Relaxed surfaces of Fe2Al (C2/m)

Miller indices refer to the conventional cell with roughly a = 4.5 Å, b = 13.0 Å, c = 4.3 Å, beta = 117.8°. A slab's termination, or an adsorbate's site, needn't be the most stable one. Unless it was free, the lattice is the bulk crystal's, which may come from another functional.

A (010) slab with F added as an adsorbate (Al18FFe36, net moment 89.5 μB), relaxed in r2SCAN with the first 27 atoms held:
55
Lattice="-6.3824 3.9963 0 -6.5738 -3.9963 0 0 0 25.0377" pbc="T T F"
Al -7.606 -1.998 5.738
Al -3.287 -1.998 5.738
Al -5.351 1.998 5.738
Fe -9.736 -0.629 5.911
Fe -5.417 -0.629 5.911
Fe -1.098 -0.629 5.911
Fe -11.858 0.629 5.911
Fe -7.539 0.629 5.911
Fe -3.22 0.629 5.911
Fe -11.897 -0.608 7.999
Fe -7.578 -0.608 7.999
Fe -3.26 -0.608 7.999
Fe -9.697 0.608 7.999
Fe -5.378 0.608 7.999
Fe -1.059 0.608 7.999
Al -5.446 -1.998 8.051
Al -7.51 1.998 8.051
Al -3.191 1.998 8.051
Al -7.606 -1.998 10.109
Al -3.287 -1.998 10.109
Al -5.351 1.998 10.109
Fe -9.752 -0.621 10.204
Fe -5.434 -0.621 10.204
Fe -1.115 -0.621 10.204
Fe -11.841 0.621 10.204
Fe -7.523 0.621 10.204
Fe -3.204 0.621 10.204
Fe -8.754 -2.571 12.33
Fe -6.515 -1.339 12.328
Fe -6.492 1.409 12.329
Fe -8.583 2.642 12.329
Al -6.61 -3.958 12.411
Fe -4.428 -2.591 12.351
Al -8.663 0.035 12.436
Al -4.341 0.036 12.437
Fe -4.264 2.663 12.352
Al -2.171 0.035 14.436
Fe -6.549 -2.569 14.51
Al -10.806 0.036 14.528
Al -6.48 0.037 14.469
Fe -6.408 2.642 14.512
Fe -4.349 -1.359 14.57
Fe -8.668 -1.346 14.568
Fe -8.613 1.419 14.558
Fe -4.291 1.43 14.566
Fe -8.58 -2.652 16.582
Fe -6.356 -1.356 16.593
Fe -6.303 1.414 16.601
Fe -8.443 2.709 16.572
Fe -4.26 -2.559 16.695
Fe -10.718 -1.386 16.689
Al -12.858 0.032 16.724
Al -8.374 0.042 16.807
Al -4.21 0.027 16.853
F -9.702 0 18.039
